Relaxed surfaces of Y23Ir20 (P-1)

Miller indices refer to the conventional cell with roughly a = 10.8 Å, b = 10.8 Å, c = 10.2 Å, alpha = 84.0°, beta = 58.2°, gamma = 107.5°. A slab's termination, or an adsorbate's site, needn't be the most stable one. Unless it was free, the lattice is the bulk crystal's, which may come from another functional.

A (012) slab (60 Ir and 69 Y atoms), relaxed in r2SCAN:
129
Lattice="10.8237 0 0 -1.0522 19.528 0 0 0 28.4249" pbc="T T F"
Y 2.18 17.505 7.748
Y 1.264 7.744 8.134
Y 0.124 12.119 8.309
Ir 0.994 15.076 8.263
Y 9.659 16.728 8.323
Ir 0.081 19.184 8.345
Y 9.867 1.808 8.603
Y 8.689 6.679 8.702
Ir 9.95 9.367 8.723
Y 7.679 11.246 8.894
Ir 8.8 13.925 8.927
Ir 7.575 18.723 9.028
Y 6.5 1.088 9.147
Y 6.495 15.869 9.088
Ir 7.656 3.877 9.178
Y 5.383 5.769 9.368
Ir 6.583 8.421 9.427
Y 4.342 10.424 9.641
Ir 5.55 13.086 9.608
Ir 4.264 17.867 9.612
Y 3.285 14.924 9.74
Y 3.158 0.45 9.986
Ir 4.434 3.07 9.95
Ir 3.209 7.678 10.019
Y 2.131 4.872 10.183
Ir 2.156 12.345 10.308
Ir 1.076 17.126 10.406
Ir 0.942 2.282 10.618
Ir 0.065 6.93 10.602
Y 1.117 9.719 10.643
Y 0.018 14.415 10.764
Y 9.718 19.024 10.861
Y 9.703 4.271 10.976
Ir 9.758 11.626 10.961
Ir 8.598 16.342 11.095
Ir 8.609 1.511 11.195
Y 8.697 8.907 11.244
Y 7.607 13.577 11.435
Y 6.441 18.309 11.536
Y 6.522 3.486 11.717
Ir 6.509 10.834 11.65
Ir 5.452 15.557 11.814
Y 5.456 8.08 11.933
Ir 4.33 5.404 12.147
Y 4.389 12.806 12.158
Y 3.226 17.412 12.23
Ir 3.383 10.077 12.435
Y 3.258 2.666 12.487
Y 2.204 7.305 12.7
Ir 1.122 19.45 12.748
Ir 1.115 4.606 12.951
Y 1.127 12.046 12.984
Y 0 16.718 13.1
Y -0.043 1.896 13.249
Ir 0.036 9.32 13.275
Y 9.78 6.567 13.467
Ir 9.776 13.987 13.454
Ir 8.634 18.659 13.551
Ir 8.663 3.87 13.734
Y 8.686 11.279 13.714
Y 7.593 15.949 13.848
Y 7.551 1.126 14
Ir 7.612 8.501 13.964
Y 6.509 5.79 14.212
Ir 6.535 13.201 14.167
Ir 5.432 17.908 14.258
Y 5.468 10.455 14.425
Ir 5.407 3.079 14.461
Y 4.374 15.159 14.576
Y 4.332 0.302 14.711
Ir 4.356 7.711 14.691
Ir 3.333 12.45 14.873
Y 3.238 5.014 14.958
Ir 2.19 17.121 14.971
Ir 2.158 2.26 15.15
Y 2.238 9.684 15.176
Y 1.143 14.39 15.325
Y 0.015 19.063 15.441
Ir 1.08 6.974 15.474
Y -0.009 4.275 15.725
Ir 0.021 11.659 15.677
Y 9.761 8.914 15.938
Ir 9.636 1.504 15.99
Y 8.74 13.697 16.195
Ir 8.689 6.177 16.277
Y 7.578 18.302 16.267
Y 7.562 3.5 16.492
Ir 6.514 15.551 16.611
Y 6.496 8.094 16.708
Ir 6.51 0.746 16.775
Y 5.525 12.799 16.889
Y 4.359 17.531 16.99
Y 4.322 2.673 17.181
Ir 4.409 10.07 17.23
Ir 3.368 14.766 17.33
Y 3.315 7.31 17.449
Ir 2.208 19.483 17.464
Y 2.248 12.085 17.564
Y 1.125 16.694 17.661
Y 1.077 1.861 17.781
Ir 2.13 4.65 17.823
Ir 1.253 9.299 17.807
Ir 0.066 13.982 18.018
Ir 9.811 18.764 18.117
Y 0.064 6.708 18.242
Ir 9.81 3.902 18.406
Y 9.861 11.131 18.439
Ir 8.585 8.51 18.475
Y 8.681 16.184 18.685
Y 8.677 1.156 18.784
Ir 7.702 13.242 18.813
Ir 6.417 18.022 18.817
Ir 6.435 3.159 18.998
Y 7.635 5.812 19.057
Ir 5.362 7.703 19.247
Y 6.518 10.492 19.278
Y 5.471 15.24 19.337
Ir 4.392 12.386 19.397
Y 5.34 0.335 19.531
Ir 3.166 17.184 19.498
Ir 3.068 2.214 19.702
Y 4.33 4.902 19.723
Y 3.151 9.772 19.822
Ir 1.062 11.924 20.08
Y 2.307 14.381 20.102
Y 1.018 18.989 20.116
Ir 0.149 16.032 20.162
Y 0.931 3.836 20.291
Y 9.786 13.603 20.677

A (2-31) slab (80 Ir and 92 Y atoms), relaxed in r2SCAN with the first 65 atoms held:
172
Lattice="17.0381 0 0 5.2314 16.4858 0 0 0 28.1375" pbc="T T F"
Y 8.367 14.121 11.741
Ir 14.269 5.881 11.754
Y 14.63 2.947 11.872
Ir 8.769 11.19 11.889
Ir 15.038 0.025 12.007
Y 9.117 8.26 12.012
Ir 9.513 5.341 12.142
Y 20.642 13.584 12.162
Y 9.892 2.432 12.293
Ir 3.994 10.675 12.299
Ir 15.503 15.986 12.439
Y 4.337 7.772 12.463
Ir 4.738 4.822 12.588
Y 15.904 13.036 12.564
Y 5.118 1.89 12.734
Ir 16.247 10.133 12.727
Y 16.637 7.224 12.865
Ir 10.728 15.467 12.885
Ir 17.01 4.297 13.02
Y 11.124 12.548 13.015
Ir 11.472 9.617 13.137
Y 17.417 1.375 13.155
Y 11.873 6.687 13.286
Ir 5.972 14.926 13.272
Ir 12.273 3.763 13.416
Y 6.367 12.006 13.434
Y 12.651 0.843 13.558
Ir 6.746 9.075 13.576
Y 7.128 6.161 13.693
Ir 18.255 14.378 13.696
Ir 7.526 3.219 13.833
Y 18.644 11.458 13.828
Y 7.882 0.3 14.003
Y 2.359 5.629 14.135
Y 13.875 10.958 14.266
Ir 14.23 8.038 14.436
Y 8.344 16.285 14.441
Y 14.629 5.097 14.576
Ir 8.733 13.365 14.573
Ir 15.01 2.183 14.693
Y 9.106 10.414 14.711
Y 20.621 15.737 14.835
Ir 9.484 7.494 14.853
Y 9.883 4.571 14.983
Ir 21.016 12.817 14.997
Ir 10.284 1.641 15.132
Y 4.339 9.883 15.114
Ir 4.747 6.961 15.249
Y 15.864 15.196 15.254
Y 5.12 4.034 15.404
Ir 16.26 12.277 15.384
Ir 5.51 1.125 15.542
Y 16.639 9.368 15.535
Ir 17.018 6.436 15.681
Y 11.084 14.708 15.705
Y 17.419 3.486 15.806
Ir 11.485 11.758 15.83
Ir 0.724 0.583 15.97
Y 11.865 8.826 15.976
Ir 12.244 5.917 16.127
Y 6.346 14.16 16.107
Y 12.64 2.998 16.257
Ir 6.719 11.233 16.262
Ir 12.988 0.067 16.38
Y 7.126 8.311 16.397
Y 11.096 8.675 7.763
Y 5.629 13.647 7.901
Y 11.941 2.474 8.047
Y 6.44 7.894 8.083
Ir 6.181 10.97 8.273
Y 17.935 13.189 8.291
Ir 17.682 16.264 8.333
Y 7.165 2.011 8.427
Ir 6.848 5.04 8.453
Y 18.706 7.301 8.57
Ir 18.273 10.297 8.637
Y 13.136 12.621 8.652
Y 2.344 1.466 8.799
Ir 2.023 4.472 8.942
Y 13.959 6.76 8.915
Ir 13.322 9.644 8.929
Ir 12.738 15.64 8.863
Y 14.847 0.864 9.044
Y 8.559 12.085 8.953
Ir 7.813 14.948 9.074
Ir 14.13 3.711 9.215
Ir 8.817 9.053 9.235
Y 9.202 6.049 9.261
Y 3.66 11.338 9.389
Ir 20.307 14.331 9.392
Y 9.921 0.18 9.509
Ir 9.581 3.134 9.553
Y 4.416 5.525 9.67
Ir 4.08 8.43 9.698
Y 15.869 10.793 9.774
Ir 15.569 13.719 9.822
Ir 4.767 2.544 9.968
Y 10.318 16.156 9.953
Y 16.655 4.963 10.121
Ir 16.301 7.855 10.121
Ir 11.536 7.466 10.344
Ir 10.861 13.283 10.278
Ir 17.117 2.077 10.414
Y 11.142 10.453 10.438
Y 5.613 15.717 10.533
Y 11.912 4.585 10.626
Ir 6.034 12.785 10.62
Y 6.425 9.886 10.783
Y 17.93 15.309 10.877
Y 7.133 4.065 11.044
Ir 7.48 1.141 11.156
Y 18.632 9.402 11.21
Ir 19.022 6.451 11.306
Ir 13.531 11.762 11.425
Y 13.133 14.679 11.388
Y 2.379 3.506 11.491
Ir 2.747 0.573 11.59
Y 13.883 8.796 11.609
Ir 7.476 5.345 16.544
Y 18.61 13.631 16.522
Y 7.865 2.427 16.65
Ir 19.007 10.689 16.678
Y 19.383 7.753 16.777
Ir 13.496 15.994 16.819
Y 13.86 13.08 16.872
Ir 2.728 4.818 16.962
Y 3.12 1.875 17.054
Ir 14.277 10.105 17.106
Y 14.594 7.147 17.239
Y 9.058 12.437 17.388
Y 15.357 1.36 17.462
Y 9.846 6.695 17.615
Ir 20.964 14.943 17.647
Ir 10.161 3.874 17.74
Y 4.337 12.019 17.734
Ir 4.643 9.172 17.857
Y 10.619 0.976 18.021
Ir 16.136 14.547 17.999
Ir 5.475 3.403 18.162
Y 5.127 6.277 18.161
Ir 16.983 8.727 18.283
Y 16.661 11.617 18.317
Y 5.829 0.414 18.438
Ir 11.384 13.973 18.439
Ir 17.71 2.832 18.56
Y 17.338 5.763 18.615
Ir 12.176 8.065 18.731
Y 11.836 11.043 18.739
Ir 13.136 2.216 18.925
Ir 6.684 13.401 18.878
Y 6.303 16.395 18.876
Y 12.445 5.092 19.08
Ir 7.642 7.526 19.058
Ir 8.234 1.44 19.223
Y 6.919 10.382 19.224
Ir 19.184 12.795 19.193
Y 7.894 4.452 19.318
Ir 2.71 6.791 19.324
Y 18.493 15.639 19.274
Ir 14.233 12.079 19.391
Y 19.403 9.793 19.466
Ir 3.46 0.978 19.635
Y 13.794 15.126 19.578
Y 3.062 3.966 19.702
Ir 14.829 6.158 19.806
Y 14.6 9.219 19.827
Ir 9.316 11.468 19.932
Ir 15.615 0.264 20.004
Y 9.04 14.524 20.005
Y 15.369 3.35 20.131
Y 9.822 8.767 20.218
Y 21.381 14.08 20.381
